Relaxed structures from a DFT study of these cases:
- a Si dangling bond (backed by three N) with added Br near the interface of SiO2 on Si3N4
- a Si dangling bond (backed by three N) near the interface of SiO2 on Si3N4

They can include metastable forms and reference structures, such as a clean host or a free molecule. Learned potentials proposed many of the starting structures, and made any amorphous part.

A periodic cell (BrH10N81O75Si97), relaxed in r2SCAN:
264
Lattice="11.3 0 0 0 11.3 0 0.0291 0.0511 25.4063" pbc="T T T"
O 6.307 10.144 0.129
Si 6.875 8.624 0.235
N 1.8 6.47 0.33
Si 3.217 9.731 0.299
O 10.509 10.588 0.309
O 9 5.902 0.363
N 10.722 7.863 0.416
Si 9.635 2.252 0.673
O 4.994 5.928 0.784
N 4.19 8.367 0.806
O 11.088 2.945 0.924
N 1.676 9.267 0.863
Si 1.158 2.013 1.044
Si 6.126 4.804 1.074
N 3.78 11.148 1.078
N 8.306 3.098 1.274
Si 3.482 3.828 1.311
Si 5.513 10.914 1.272
Si 10.014 6.616 1.402
N 6.269 1.043 1.604
O 2.563 2.535 1.657
N 5.091 3.515 1.714
N 9.266 0.867 1.816
N 6.635 7.966 1.822
Si 10.624 11.124 1.872
N 11.211 5.505 1.987
Si 1.533 6.13 1.951
Si 7.778 1.597 2.062
N 0.681 0.88 2.207
N 2.722 4.96 2.326
N 7.113 5.284 2.422
Si 5.036 8.416 2.367
Si 1.308 9.188 2.563
Si 5.522 2.16 2.715
Si 8.042 3.894 2.787
N 10.985 9.767 2.842
N 5.212 10.056 2.791
Si 7.401 6.926 2.946
N 9.158 7.103 2.897
H 10.272 9.051 2.943
Si 3.762 11.019 2.875
N 1.483 7.539 3.065
N 7.081 2.549 3.399
Si 10.988 4.609 3.438
H 3.631 6.886 3.464
N 2.39 10.178 3.497
N 4.311 1.265 3.624
N 0.887 3.42 3.731
N 9.498 3.843 3.717
N 4.413 7.483 3.683
Si 0.715 1.689 3.823
Si 2.392 4.238 3.842
H 9.721 1.824 4.079
N 10.475 1.266 4.447
Si 9.666 6.708 4.536
N 11.171 5.987 4.63
N 6.836 7.368 4.58
N 2.428 5.664 4.726
Si 1.35 6.912 4.715
N 1.964 1.131 4.9
N 3.442 3.516 4.985
Si 3.532 1.853 5.103
N 8.454 5.538 5.128
Si 1.903 10.702 5.086
H 7.413 2.454 5.193
Si 5.251 7.199 5.156
Si 9.046 3.997 5.44
N 0.34 10.376 5.66
Si 10.3 0.283 5.775
N 9.275 7.766 5.85
N 8.074 2.691 5.944
Si 7.794 6.832 5.926
Si 3.32 4.978 5.954
N 4.88 5.653 6.02
N 1.851 7.689 6.208
N 3.09 10.13 6.22
H 10.913 4.927 6.325
N 8.932 10.664 6.272
H 5.569 10.664 6.407
N 10.225 4.24 6.613
N 5.066 8.263 6.554
N 4.191 1.523 6.679
Si 3.355 8.511 6.789
Si 9.298 9.065 6.9
Si 4.297 11.117 6.959
N 10.765 0.815 7.308
N 2.292 5.158 7.367
Si 5.805 5.264 7.437
N 7.007 6.553 7.402
Si 0.376 10.598 7.368
Si 7.494 2.473 7.539
N 6.09 3.536 7.652
Si 1.825 6.777 7.737
N 7.697 9.155 7.745
Si 7.998 10.886 7.749
N 6.814 0.858 7.912
Si 6.326 8.137 7.858
N 10.769 9.258 7.955
N 1.657 0.151 8.143
Si 4.708 2.535 8.086
N 0.666 3.094 8.212
Si 10.327 3.715 8.197
N 3.159 7.681 8.321
Si 0.572 1.444 8.403
N 8.964 2.677 8.474
Si 1.996 4.037 8.619
N 4.237 10.831 8.691
N 3.313 3.084 8.886
N 4.918 5.548 8.857
N 0.583 6.925 8.952
Si 5.684 0.361 9.231
N 8.895 11.151 9.193
Si 0.246 8.581 9.309
Si 4.294 7.02 9.443
Si 2.619 10.937 9.442
N 5.593 8.173 9.468
Si 9.428 1.452 9.588
N 10.345 4.686 9.591
H 5.285 4.988 9.619
N 5.13 1.847 9.714
N 1.702 9.524 9.885
N 11.113 1.253 9.965
H 9.436 4.809 10.011
N 1.752 4.807 10.155
Si 0.278 5.685 10.195
N 6.481 10.647 10.305
Si 3.599 2.286 10.421
Br 8.298 6.731 10.62
N 2.437 0.98 10.666
Si 8.066 11.173 10.68
N 10.902 8.672 10.901
Si 5.832 9.164 10.858
N 8.454 1.576 10.98
N 3.866 6.509 11.041
Si 0.666 0.861 11.376
Si 2.955 5.017 11.351
Si 1.176 9.207 11.481
N 3.698 3.472 11.716
N 11.178 6.22 11.836
Si 10.012 7.513 11.777
N 4.418 9.223 11.913
O 6.949 8.789 12.01
N 8.696 10.757 12.249
Si 3.756 7.662 12.322
N 0.95 10.676 12.286
N 2.024 8.002 12.414
Si 9.086 1.176 12.497
N 10.789 1.598 12.598
O 2.243 5.399 12.778
O 5.604 4.777 12.925
Si 1.161 6.592 12.944
Si 7.401 9.989 13.029
N 6.064 11.119 13.055
Si 4.541 3.565 13.266
N 9.609 8.159 13.302
Si 4.591 10.286 13.331
H 10.092 9.05 13.401
O 5.438 2.297 13.647
O 3.242 11.165 13.562
O 8.057 1.644 13.691
N 4.654 7.086 13.755
Si 1.683 10.754 13.821
Si 6.006 5.992 13.917
O 7.453 6.781 13.934
Si 6.517 1.18 13.993
Si 0.115 1.898 14.137
O 1.222 3.066 14.167
O 0.842 6.859 14.524
Si 8.417 7.974 14.529
O 0.877 0.557 14.649
O 3.606 3.774 14.624
O 1.512 9.419 14.682
N 7.582 9.481 14.668
N 4.851 9.576 14.909
O 10.274 2.238 15.21
O 6.173 5.177 15.323
Si 4.517 7.946 15.251
Si 2.255 3.293 15.411
O 6.403 0.554 15.503
Si 1.526 8.013 15.462
Si 6.291 10.213 15.653
O 3.051 7.639 15.84
O 9.144 7.795 15.959
O 2.439 1.87 16.229
O 5.636 7.425 16.333
O 1.516 4.352 16.448
Si 6.331 5.991 16.709
Si 10.246 2.013 16.806
O 10.503 5.793 16.813
O 0.81 8.233 16.886
O 8.753 1.556 17.149
Si 9.314 6.804 17.224
O 0.09 0.979 17.263
O 7.832 6.121 17.312
O 6.165 9.966 17.26
Si 1.697 0.902 17.36
Si 0.209 4.672 17.403
O 1.97 10.578 17.469
O 10.575 3.375 17.58
O 5.481 5.157 17.76
Si 1.217 9.259 18.092
O 4.693 2.803 18.353
Si 7.981 1.797 18.539
O 7.288 3.264 18.581
Si 5.839 10.781 18.63
O 6.838 0.716 18.716
O 2.268 1.584 18.719
Si 5.81 3.92 18.732
O 9.679 7.513 18.651
O 11.093 9.719 18.724
O 4.381 0.17 18.755
O 0.605 5.131 18.889
Si 3.835 1.657 19.116
O 2.094 8.408 19.189
Si 9.985 8.853 19.535
O 9.065 1.499 19.694
O 8.563 9.58 19.765
O 6.035 9.85 19.948
O 5.738 4.611 20.185
O 3.84 6.563 20.196
Si 0.743 4.984 20.492
Si 2.511 7.476 20.471
O 3.937 2.128 20.658
O 1.843 3.816 20.707
O 1.321 6.449 20.934
Si 7.38 9.847 20.858
O 10.617 8.748 21.04
Si 4.838 5.615 21.079
Si 8.98 0.996 21.23
O 10.657 4.554 21.278
Si 3.135 3.25 21.499
O 7.678 11.331 21.492
O 10.253 0.07 21.595
O 2.896 8.461 21.711
O 8.96 2.416 22.017
O 3.984 4.554 21.968
O 5.796 6.541 21.969
O 7.285 8.713 22.012
Si 10.848 9.963 22.124
Si 10.045 3.555 22.446
O 1.127 10.267 22.357
O 2.661 2.454 22.798
Si 6.817 7.403 22.87
O 11.284 2.673 22.974
Si 2.195 9.207 22.952
O 8.097 6.484 23.27
O 10.133 9.463 23.482
Si 1.404 2.928 23.664
O 9.338 4.326 23.69
O 1.447 4.611 23.733
O 1.278 8.144 23.775
O 3.677 6.546 23.99
O 3.227 9.827 24.053
Si 8.334 5.361 24.43
N 6.114 7.784 24.386
Si 2.54 5.5 24.561
H 9.542 1.813 24.71
O 1.499 1.866 24.889
O 6.917 4.767 25.008
Si 4.702 7.168 25.123
Si 9.965 9.268 25.073
O 3.358 4.235 25.168
O 8.446 8.884 25.34
Si 1.077 7.988 25.368

A periodic cell (BrH10N81O75Si97), relaxed in r2SCAN:
264
Lattice="11.3 0 0 0 11.3 0 0.0291 0.0511 25.4063" pbc="T T T"
O 6.303 10.147 0.128
Si 6.871 8.627 0.235
N 1.796 6.472 0.329
Si 3.211 9.734 0.295
O 10.506 10.592 0.31
O 8.995 5.902 0.363
N 10.718 7.867 0.417
Si 9.63 2.256 0.671
O 4.989 5.933 0.787
N 4.185 8.371 0.807
O 11.081 2.95 0.927
N 1.671 9.269 0.861
Si 1.151 2.018 1.044
Si 6.12 4.809 1.073
N 3.774 11.152 1.075
N 8.299 3.101 1.272
Si 3.477 3.833 1.311
Si 5.507 10.918 1.269
Si 10.009 6.619 1.399
N 6.263 1.047 1.603
O 2.555 2.541 1.658
N 5.086 3.52 1.715
N 9.261 0.871 1.816
N 6.629 7.971 1.824
Si 1.529 6.135 1.95
Si 10.619 11.128 1.871
N 11.207 5.51 1.986
Si 7.772 1.6 2.059
N 0.675 0.885 2.207
N 2.718 4.965 2.328
N 7.107 5.287 2.423
Si 5.03 8.421 2.366
Si 1.302 9.191 2.558
Si 5.517 2.164 2.713
Si 8.036 3.897 2.783
N 10.979 9.771 2.842
N 5.205 10.062 2.79
Si 7.395 6.929 2.944
N 9.152 7.104 2.897
H 10.267 9.054 2.937
Si 3.755 11.024 2.869
N 1.478 7.544 3.065
N 7.076 2.552 3.398
Si 10.983 4.613 3.434
H 3.626 6.89 3.463
N 2.383 10.183 3.492
N 4.303 1.27 3.621
N 0.882 3.425 3.732
N 9.493 3.848 3.714
N 4.407 7.489 3.684
Si 0.709 1.694 3.82
Si 2.386 4.244 3.842
H 9.713 1.823 4.067
N 10.468 1.274 4.444
Si 9.66 6.71 4.534
N 11.166 5.991 4.63
N 6.831 7.368 4.58
N 2.422 5.67 4.728
Si 1.343 6.917 4.714
N 1.957 1.134 4.899
N 3.433 3.521 4.988
Si 3.525 1.858 5.099
N 8.454 5.539 5.134
Si 1.897 10.706 5.078
H 7.411 2.457 5.188
Si 5.245 7.202 5.154
Si 9.046 3.996 5.436
N 0.332 10.378 5.652
Si 10.291 0.291 5.77
N 9.27 7.77 5.847
N 8.073 2.691 5.94
Si 7.788 6.833 5.925
Si 3.312 4.983 5.955
N 4.872 5.657 6.021
N 1.843 7.693 6.213
N 3.082 10.133 6.214
H 10.924 4.913 6.312
N 8.926 10.673 6.273
H 5.563 10.665 6.402
N 10.234 4.228 6.603
N 5.059 8.266 6.555
N 4.187 1.526 6.675
Si 3.351 8.516 6.79
Si 9.28 9.072 6.89
Si 4.29 11.12 6.949
N 10.763 0.82 7.303
N 2.28 5.164 7.368
Si 5.8 5.269 7.437
N 7.001 6.558 7.399
Si 0.372 10.608 7.354
Si 7.492 2.477 7.535
N 6.089 3.542 7.647
Si 1.827 6.783 7.741
N 7.69 9.162 7.742
Si 7.992 10.893 7.752
N 6.809 0.862 7.908
Si 6.32 8.14 7.86
N 10.76 9.274 7.957
N 1.649 0.145 8.142
Si 4.708 2.54 8.079
N 0.67 3.088 8.215
Si 10.333 3.711 8.189
N 3.152 7.693 8.329
Si 0.568 1.442 8.404
N 8.966 2.678 8.468
Si 1.996 4.039 8.621
N 4.225 10.832 8.681
N 3.316 3.091 8.88
N 4.911 5.554 8.855
N 0.584 6.943 8.971
Si 5.671 0.361 9.221
N 8.885 11.16 9.202
Si 0.266 8.59 9.273
Si 2.619 10.948 9.436
Si 4.295 7.026 9.45
N 5.59 8.18 9.466
Si 9.424 1.463 9.595
N 10.356 4.681 9.583
H 5.286 5 9.619
N 5.129 1.85 9.704
N 1.674 9.531 9.892
N 11.111 1.241 9.967
H 9.435 4.87 9.952
N 1.756 4.813 10.152
Si 0.28 5.683 10.197
N 6.463 10.653 10.296
Si 3.607 2.298 10.417
Br 8.324 6.746 10.537
N 2.439 0.99 10.653
Si 8.028 11.21 10.68
N 10.842 8.713 10.923
Si 5.845 9.16 10.866
N 8.451 1.601 10.985
N 3.871 6.509 11.046
H 10.288 9.576 11.019
Si 0.683 0.881 11.379
Si 2.958 5.018 11.356
Si 1.239 9.22 11.516
N 3.704 3.473 11.714
N 11.21 6.264 11.802
Si 9.952 7.453 11.909
N 4.431 9.212 11.917
O 6.979 8.779 11.987
N 8.73 10.748 12.197
Si 3.778 7.652 12.339
N 0.979 10.688 12.28
N 2.037 7.999 12.407
Si 9.107 1.168 12.49
N 10.809 1.6 12.594
O 2.234 5.399 12.773
O 5.6 4.783 12.944
Si 1.162 6.602 12.956
Si 7.473 9.945 13.035
N 6.114 11.09 13.043
Si 4.558 3.554 13.269
N 9.621 8.088 13.342
Si 4.628 10.279 13.335
O 3.275 11.168 13.54
O 5.466 2.28 13.608
O 8.085 1.616 13.688
N 4.625 7.077 13.779
Si 1.717 10.758 13.827
Si 6.539 1.158 13.98
Si 5.991 5.989 13.961
O 7.395 6.803 14.03
Si 0.127 1.891 14.143
O 1.224 3.067 14.173
O 0.885 6.853 14.538
Si 8.488 7.971 14.531
O 0.9 0.556 14.644
O 3.616 3.742 14.62
O 1.586 9.418 14.677
N 7.613 9.484 14.677
N 4.87 9.573 14.911
O 10.278 2.217 15.208
Si 4.519 7.951 15.276
Si 2.262 3.286 15.417
O 6.117 5.149 15.359
O 6.407 0.553 15.494
Si 1.541 8.022 15.475
Si 6.324 10.205 15.645
O 3.06 7.653 15.889
O 9.133 7.82 16.015
O 2.438 1.865 16.238
O 1.527 4.352 16.449
O 5.635 7.424 16.355
Si 6.33 5.987 16.726
Si 10.248 2.008 16.806
O 10.511 5.797 16.819
O 0.8 8.25 16.881
O 8.752 1.562 17.151
Si 9.311 6.8 17.237
O 0.09 0.974 17.269
O 7.838 6.091 17.316
O 6.181 9.972 17.257
Si 1.697 0.901 17.373
Si 0.215 4.673 17.4
O 1.97 10.579 17.487
O 10.583 3.373 17.569
O 5.484 5.179 17.806
Si 1.211 9.258 18.098
O 4.696 2.811 18.362
Si 7.982 1.802 18.543
O 7.29 3.268 18.593
Si 5.843 10.784 18.622
O 4.385 0.175 18.749
O 6.84 0.72 18.724
O 2.27 1.589 18.728
Si 5.813 3.925 18.75
O 9.679 7.487 18.681
O 11.089 9.709 18.738
O 0.613 5.12 18.889
Si 3.839 1.66 19.119
O 2.089 8.398 19.189
Si 9.981 8.837 19.543
O 9.069 1.501 19.695
O 8.562 9.572 19.771
O 6.032 9.852 19.943
O 5.738 4.593 20.215
O 3.837 6.554 20.204
Si 0.741 4.978 20.492
Si 2.508 7.468 20.47
O 3.938 2.125 20.665
O 1.837 3.808 20.718
O 1.319 6.442 20.938
Si 7.375 9.846 20.854
Si 4.833 5.607 21.09
O 10.612 8.742 21.051
Si 8.977 0.995 21.229
O 10.652 4.551 21.277
Si 3.133 3.245 21.504
O 7.676 11.329 21.491
O 10.25 0.071 21.599
O 2.892 8.457 21.71
O 8.953 2.413 22.02
O 3.973 4.552 21.982
O 5.788 6.538 21.98
O 7.275 8.715 22.014
Si 10.843 9.962 22.124
Si 10.038 3.553 22.443
O 1.122 10.268 22.36
O 2.657 2.448 22.804
Si 6.811 7.405 22.87
Si 2.191 9.206 22.948
O 11.276 2.673 22.978
O 8.094 6.489 23.273
O 10.128 9.466 23.485
Si 1.397 2.926 23.663
O 9.332 4.326 23.69
O 1.441 4.61 23.737
O 1.273 8.143 23.773
O 3.673 6.55 23.991
O 3.223 9.825 24.05
Si 8.329 5.363 24.428
N 6.11 7.787 24.389
Si 2.535 5.501 24.558
H 9.539 1.814 24.709
O 1.491 1.867 24.891
O 6.912 4.771 25.009
Si 4.697 7.172 25.123
Si 9.961 9.271 25.074
O 3.356 4.239 25.169
Si 1.072 7.989 25.364
O 8.444 8.888 25.35

A periodic cell (BrH10N81O75Si97), relaxed in HSE06:
264
Lattice="11.3 0 0 0 11.3 0 0.0291 0.0511 25.4063" pbc="T T T"
O 6.306 10.145 0.142
Si 6.869 8.626 0.247
Si 3.218 9.729 0.31
O 10.497 10.589 0.328
O 9.01 5.902 0.363
N 1.796 6.476 0.352
N 10.72 7.87 0.439
Si 9.636 2.255 0.697
O 4.999 5.923 0.793
N 4.195 8.37 0.816
N 1.679 9.269 0.879
O 11.084 2.953 0.951
Si 1.154 2.031 1.064
Si 6.131 4.8 1.083
N 3.781 11.145 1.089
N 8.3 3.097 1.29
Si 3.483 3.837 1.328
Si 5.511 10.911 1.285
Si 10.012 6.617 1.413
N 6.27 1.038 1.621
O 2.559 2.547 1.678
N 5.092 3.516 1.724
N 9.268 0.876 1.832
N 6.63 7.965 1.832
Si 10.624 11.131 1.885
N 11.208 5.512 2.005
Si 1.528 6.138 1.972
Si 7.777 1.6 2.076
N 0.681 0.886 2.216
N 2.718 4.966 2.339
N 7.114 5.284 2.429
Si 5.036 8.419 2.378
Si 1.307 9.195 2.575
Si 5.521 2.158 2.722
Si 8.037 3.895 2.8
N 5.208 10.058 2.802
N 9.152 7.103 2.902
H 10.275 9.059 2.95
N 10.986 9.775 2.854
Si 3.759 11.022 2.884
Si 7.397 6.923 2.954
N 1.477 7.546 3.08
N 7.077 2.549 3.409
Si 10.983 4.617 3.453
H 3.623 6.893 3.472
N 2.388 10.184 3.508
N 4.309 1.267 3.631
N 0.878 3.422 3.739
N 9.492 3.849 3.731
N 4.408 7.486 3.69
Si 0.712 1.691 3.83
Si 2.381 4.236 3.848
H 9.727 1.849 4.101
N 10.473 1.272 4.454
Si 9.656 6.709 4.538
N 11.164 5.992 4.641
N 6.827 7.369 4.58
N 2.417 5.663 4.73
Si 1.344 6.914 4.724
N 1.963 1.135 4.903
N 3.431 3.519 4.992
Si 3.528 1.856 5.106
N 8.444 5.545 5.127
Si 1.899 10.71 5.095
H 7.413 2.462 5.192
Si 5.244 7.197 5.16
Si 9.038 4.008 5.449
N 0.334 10.388 5.668
Si 10.296 0.289 5.78
N 9.263 7.771 5.846
N 8.065 2.702 5.947
Si 7.785 6.842 5.925
Si 3.313 4.983 5.956
N 4.873 5.655 6.018
N 1.854 7.688 6.213
N 3.08 10.133 6.23
H 10.888 4.953 6.334
N 8.929 10.669 6.273
H 5.559 10.657 6.428
N 10.21 4.259 6.624
N 5.058 8.264 6.553
N 4.188 1.525 6.681
Si 3.35 8.514 6.793
Si 9.29 9.071 6.897
Si 4.285 11.121 6.968
N 10.749 0.817 7.319
N 2.292 5.162 7.368
Si 5.797 5.268 7.434
N 6.996 6.558 7.396
Si 0.362 10.602 7.375
Si 7.487 2.48 7.541
N 6.083 3.541 7.653
Si 1.83 6.78 7.741
N 7.686 9.159 7.729
Si 7.986 10.889 7.743
N 6.804 0.864 7.91
Si 6.317 8.139 7.85
N 10.759 9.257 7.952
N 1.647 0.157 8.136
Si 4.704 2.536 8.084
N 0.659 3.099 8.211
Si 10.322 3.719 8.201
N 3.158 7.688 8.324
Si 0.566 1.45 8.404
N 8.959 2.682 8.472
Si 1.991 4.042 8.616
N 4.223 10.838 8.697
N 3.307 3.087 8.88
N 4.914 5.552 8.853
N 0.585 6.929 8.948
Si 5.673 0.365 9.227
N 8.884 11.146 9.185
Si 0.243 8.582 9.303
Si 4.296 7.024 9.438
Si 2.605 10.947 9.437
N 5.594 8.175 9.461
Si 9.426 1.443 9.569
N 10.345 4.693 9.591
H 5.282 4.993 9.613
N 5.116 1.85 9.708
N 1.691 9.532 9.874
N 11.106 1.25 9.959
H 9.44 4.814 10.017
N 1.752 4.815 10.149
Si 0.279 5.693 10.191
N 6.473 10.652 10.297
Si 3.586 2.291 10.412
Br 8.304 6.716 10.629
N 2.42 0.988 10.657
Si 8.058 11.178 10.672
Si 5.837 9.165 10.85
N 10.904 8.668 10.897
N 8.455 1.573 10.962
N 3.87 6.508 11.034
Si 2.956 5.021 11.342
Si 0.661 0.857 11.366
Si 1.175 9.206 11.47
N 3.689 3.472 11.709
N 11.185 6.225 11.832
Si 10.013 7.509 11.773
N 4.431 9.21 11.908
O 6.965 8.794 11.988
N 8.695 10.764 12.237
Si 3.76 7.656 12.315
N 0.951 10.675 12.272
N 2.032 8.008 12.401
Si 9.084 1.18 12.48
N 10.79 1.592 12.586
O 2.249 5.409 12.767
O 5.587 4.77 12.934
Si 1.168 6.601 12.934
Si 7.407 9.988 13.016
N 6.068 11.11 13.043
Si 4.525 3.556 13.262
N 9.598 8.159 13.292
Si 4.601 10.271 13.32
H 10.08 9.048 13.394
O 3.252 11.144 13.538
O 5.423 2.286 13.63
O 8.044 1.657 13.658
N 4.652 7.083 13.75
Si 1.694 10.751 13.8
Si 5.998 5.987 13.918
O 7.442 6.778 13.928
Si 6.514 1.179 13.97
Si 0.107 1.884 14.13
O 1.174 3.085 14.197
O 0.851 6.873 14.512
Si 8.408 7.969 14.518
O 0.91 0.567 14.625
O 3.582 3.75 14.612
O 1.509 9.425 14.669
N 7.583 9.479 14.655
N 4.86 9.571 14.898
O 10.242 2.158 15.193
Si 4.521 7.945 15.243
O 6.171 5.176 15.322
Si 2.234 3.297 15.418
O 6.411 0.556 15.479
Si 1.531 8.025 15.453
Si 6.295 10.218 15.636
O 3.054 7.651 15.829
O 9.129 7.786 15.949
O 2.417 1.883 16.242
O 5.631 7.419 16.328
O 1.52 4.371 16.454
Si 6.329 5.988 16.707
Si 10.236 1.996 16.793
O 10.505 5.814 16.827
O 0.824 8.248 16.878
O 8.752 1.548 17.171
Si 9.303 6.811 17.224
O 6.162 9.983 17.245
O 0.088 0.984 17.275
O 7.827 6.122 17.31
Si 1.692 0.908 17.373
Si 0.202 4.675 17.393
O 10.561 3.383 17.513
O 1.964 10.586 17.485
O 5.485 5.146 17.755
Si 1.219 9.26 18.097
O 4.694 2.807 18.382
Si 7.98 1.797 18.556
O 7.286 3.261 18.596
O 9.656 7.526 18.649
Si 5.841 10.783 18.624
O 6.841 0.713 18.723
O 2.273 1.584 18.728
Si 5.813 3.923 18.74
O 11.094 9.703 18.733
O 4.387 0.176 18.761
O 0.583 5.088 18.892
Si 3.836 1.656 19.132
O 2.097 8.409 19.189
Si 9.977 8.853 19.544
O 9.055 1.503 19.716
O 8.56 9.583 19.779
O 6.037 9.847 19.936
O 5.746 4.633 20.182
O 3.837 6.573 20.211
Si 0.736 4.972 20.492
Si 2.503 7.476 20.473
O 3.924 2.118 20.675
O 1.84 3.816 20.723
O 1.311 6.444 20.909
Si 7.371 9.847 20.861
O 10.603 8.75 21.05
Si 4.839 5.621 21.082
Si 8.971 0.992 21.248
O 10.654 4.548 21.284
Si 3.133 3.25 21.509
O 7.668 11.328 21.5
O 10.237 0.062 21.616
O 2.868 8.457 21.72
O 8.965 2.408 22.037
O 3.991 4.549 21.959
O 5.791 6.541 21.981
O 7.266 8.713 22.013
Si 10.835 9.956 22.14
O 1.112 10.261 22.373
Si 10.042 3.556 22.456
O 2.659 2.468 22.816
Si 6.809 7.406 22.878
O 11.285 2.692 22.996
Si 2.182 9.204 22.967
O 8.087 6.488 23.28
O 10.128 9.459 23.501
Si 1.405 2.947 23.681
O 9.327 4.334 23.686
O 1.451 4.625 23.752
O 1.271 8.146 23.797
O 3.675 6.548 24.015
O 3.215 9.824 24.065
Si 8.332 5.366 24.436
N 6.111 7.787 24.397
Si 2.539 5.508 24.587
H 9.549 1.824 24.731
O 1.497 1.895 24.91
O 6.923 4.767 25.021
Si 4.706 7.167 25.14
Si 9.958 9.268 25.092
O 3.351 4.24 25.188
Si 1.074 7.993 25.389
O 8.441 8.884 25.359
